Relaxed surfaces of Tl2InGaF6 (Fm-3m)

Miller indices refer to the conventional cell with roughly a = 9.1 Å. A slab's termination, or an adsorbate's site, needn't be the most stable one. Unless it was free, the lattice is the bulk crystal's, which may come from another functional.

A (111) slab (36 F, 6 Ga, 6 In and 12 Tl atoms), relaxed in r2SCAN+rVV10 with the first 22 atoms held:
60
Lattice="6.2403 0 0 0 10.8086 0 0 0 29.6856" pbc="T T F"
In 0 3.603 12.295
In 3.12 9.007 12.295
Tl 3.12 1.801 13.569
Tl 0 7.206 13.569
F 0 1.544 13.751
F 1.783 4.632 13.751
F 4.458 4.632 13.751
F 3.12 6.949 13.751
F 1.337 10.036 13.751
F 4.903 10.036 13.751
Ga 0 0 14.843
Ga 3.12 5.404 14.843
F 1.337 0.772 15.935
F 4.903 0.772 15.935
F 3.12 3.86 15.935
F 1.783 6.176 15.935
F 4.458 6.176 15.935
F 0 9.264 15.935
Tl 0 3.603 16.117
Tl 3.12 9.007 16.117
In 3.12 1.801 17.39
In 0 7.206 17.39
In 0 0.107 7.341
F 0 8.742 8.459
F 1.654 1.179 8.615
F 4.586 1.179 8.615
Tl 3.12 8.583 8.556
F 1.353 6.286 8.843
F 4.887 6.286 8.843
Tl 0 3.861 8.897
F 3.12 3.389 9.249
Ga 0 7.278 9.699
Ga 3.12 1.607 9.796
F 3.12 10.595 10.284
F 1.379 8.196 10.63
F 4.862 8.196 10.63
Tl 3.12 5.472 10.828
F 0 5.996 11.123
F 1.815 1.979 11.155
F 4.426 1.979 11.155
Tl 0 10.749 11.154
Tl 0 0.059 18.532
F 1.815 8.829 18.531
F 4.426 8.829 18.531
F 0 4.813 18.563
Tl 3.12 5.337 18.857
F 1.379 2.612 19.056
F 4.862 2.612 19.056
F 3.12 0.213 19.401
Ga 3.12 9.201 19.89
Ga 0 3.531 19.987
F 3.12 7.419 20.436
F 1.353 4.523 20.843
F 4.887 4.523 20.843
Tl 0 6.947 20.789
Tl 3.12 2.226 21.13
F 1.654 9.629 21.071
F 4.586 9.629 21.071
F 0 2.067 21.227
In 0 10.701 22.345

A (110) slab (24 F, 4 Ga, 4 In and 8 Tl atoms), relaxed in r2SCAN+rVV10 with the first 16 atoms held:
40
Lattice="6.2403 0 0 0 8.8252 0 0 0 26.4355" pbc="T T F"
In 0 0 11.658
Tl 3.12 2.206 11.658
F 0 2.521 11.658
Ga 0 4.413 11.658
F 0 6.304 11.658
Tl 3.12 6.619 11.658
F 1.337 4.413 12.995
F 4.903 4.413 12.995
F 1.783 0 13.44
F 4.458 0 13.44
Ga 3.12 0 14.778
F 3.12 1.891 14.778
Tl 0 2.206 14.778
In 3.12 4.413 14.778
Tl 0 6.619 14.778
F 3.12 6.934 14.778
F 1.654 0 7.517
F 4.586 0 7.517
In 3.12 4.413 8.546
Tl 0 1.854 8.592
Tl 0 6.972 8.592
Ga 3.12 0 8.658
F 3.12 1.92 8.829
F 3.12 6.905 8.829
F 1.827 0 10.076
F 4.413 0 10.076
F 1.4 4.413 10.297
F 4.841 4.413 10.297
F 1.721 0 16.139
F 4.52 0 16.139
F 1.293 4.413 16.359
F 4.948 4.413 16.359
F 0 2.493 17.606
F 0 6.332 17.606
Tl 3.12 2.559 17.844
Ga 0 4.413 17.778
Tl 3.12 6.266 17.844
In 0 0 17.89
F 1.466 4.413 18.918
F 4.774 4.413 18.918

A (110) slab (36 F, 6 Ga, 6 In and 12 Tl atoms), relaxed in r2SCAN+rVV10 with the first 20 atoms held:
60
Lattice="6.2403 0 0 0 8.8252 0 0 0 32.6758" pbc="T T F"
F 1.783 0 13.44
F 4.458 0 13.44
Ga 3.12 0 14.778
F 3.12 1.891 14.778
Tl 0 2.206 14.778
In 3.12 4.413 14.778
Tl 0 6.619 14.778
F 3.12 6.934 14.778
F 1.783 0 16.115
F 4.458 0 16.115
F 1.337 4.413 16.561
F 4.903 4.413 16.561
In 0 0 17.898
Tl 3.12 2.206 17.898
F 0 2.521 17.898
Ga 0 4.413 17.898
F 0 6.304 17.898
Tl 3.12 6.619 17.898
F 1.337 4.413 19.235
F 4.903 4.413 19.235
F 1.679 0 7.543
F 4.562 0 7.543
In 3.12 4.413 8.346
Tl 0 1.883 8.499
Tl 0 6.942 8.499
Ga 3.12 0 8.711
F 3.12 1.925 8.878
F 3.12 6.901 8.878
F 1.43 4.413 10.043
F 4.81 4.413 10.043
F 1.801 0 10.116
F 4.439 0 10.116
F 0 2.538 11.278
F 0 6.287 11.278
Ga 0 4.413 11.374
Tl 3.12 2.234 11.596
Tl 3.12 6.591 11.596
In 0 0 11.761
F 1.319 4.413 12.741
F 4.921 4.413 12.741
F 1.801 0 19.935
F 4.44 0 19.935
In 3.12 4.413 20.915
Tl 0 2.179 21.08
Tl 0 6.646 21.08
Ga 3.12 0 21.302
F 3.12 1.875 21.398
F 3.12 6.951 21.398
F 1.69 0 22.632
F 4.551 0 22.632
F 1.319 4.413 22.56
F 4.921 4.413 22.56
F 0 2.488 23.798
F 0 6.337 23.798
Ga 0 4.413 23.965
Tl 3.12 2.529 24.177
Tl 3.12 6.296 24.177
In 0 0 24.329
F 1.441 4.413 25.133
F 4.799 4.413 25.133

A (100) slab (18 F, 3 Ga, 3 In and 6 Tl atoms), relaxed in r2SCAN+rVV10 with the first 12 atoms held:
30
Lattice="6.2403 0 0 0 6.2403 0 0 0 27.6378" pbc="T T F"
Tl 3.12 0 11.613
Tl 0 3.12 11.613
F 3.12 3.12 11.927
In 0 0 13.819
F 1.783 1.783 13.819
F 4.458 1.783 13.819
Ga 3.12 3.12 13.819
F 1.783 4.458 13.819
F 4.458 4.458 13.819
F 3.12 3.12 15.71
Tl 3.12 0 16.025
Tl 0 3.12 16.025
F 0 0 7.71
Tl 3.12 0 7.793
In 3.12 3.12 9.264
Ga 0 0 9.522
F 1.419 1.321 9.632
F 4.821 1.321 9.632
F 1.419 4.919 9.632
F 4.821 4.919 9.632
F 0 0 11.382
F 0 0 16.255
F 1.419 1.321 18.006
F 4.821 1.321 18.006
F 1.419 4.919 18.006
F 4.821 4.919 18.006
Ga 0 0 18.116
In 3.12 3.12 18.374
Tl 3.12 0 19.845
F 0 0 19.928

A (100) slab (30 F, 5 Ga, 5 In and 10 Tl atoms), relaxed in r2SCAN+rVV10 with the first 14 atoms held:
50
Lattice="6.2403 0 0 0 6.2403 0 0 0 36.4629" pbc="T T F"
F 3.12 3.12 15.71
Tl 3.12 0 16.025
Tl 0 3.12 16.025
F 0 0 16.34
Ga 0 0 18.231
F 1.337 1.337 18.231
F 4.903 1.337 18.231
In 3.12 3.12 18.231
F 1.337 4.903 18.231
F 4.903 4.903 18.231
F 0 0 20.123
Tl 3.12 0 20.438
Tl 0 3.12 20.438
F 3.12 3.12 20.753
F 0 0 7.873
Tl 3.12 0 7.948
In 3.12 3.12 9.37
Ga 0 0 9.685
F 1.404 1.325 9.81
F 4.837 1.325 9.81
F 1.404 4.915 9.81
F 4.837 4.915 9.81
F 0 0 11.566
Tl 0 3.12 11.653
Tl 3.12 0 11.811
F 3.12 3.12 11.776
F 1.796 1.796 13.752
F 4.444 1.796 13.752
Ga 3.12 3.12 13.765
F 1.796 4.445 13.752
F 4.444 4.445 13.752
In 0 0 13.911
In 0 0 22.552
F 1.796 1.796 22.711
F 4.444 1.796 22.711
Ga 3.12 3.12 22.698
F 1.796 4.445 22.711
F 4.444 4.445 22.711
Tl 3.12 0 24.652
F 3.12 3.12 24.687
Tl 0 3.12 24.809
F 0 0 24.897
F 1.404 1.325 26.653
F 4.837 1.325 26.653
F 1.404 4.915 26.653
F 4.837 4.915 26.653
Ga 0 0 26.778
In 3.12 3.12 27.093
Tl 3.12 0 28.515
F 0 0 28.59
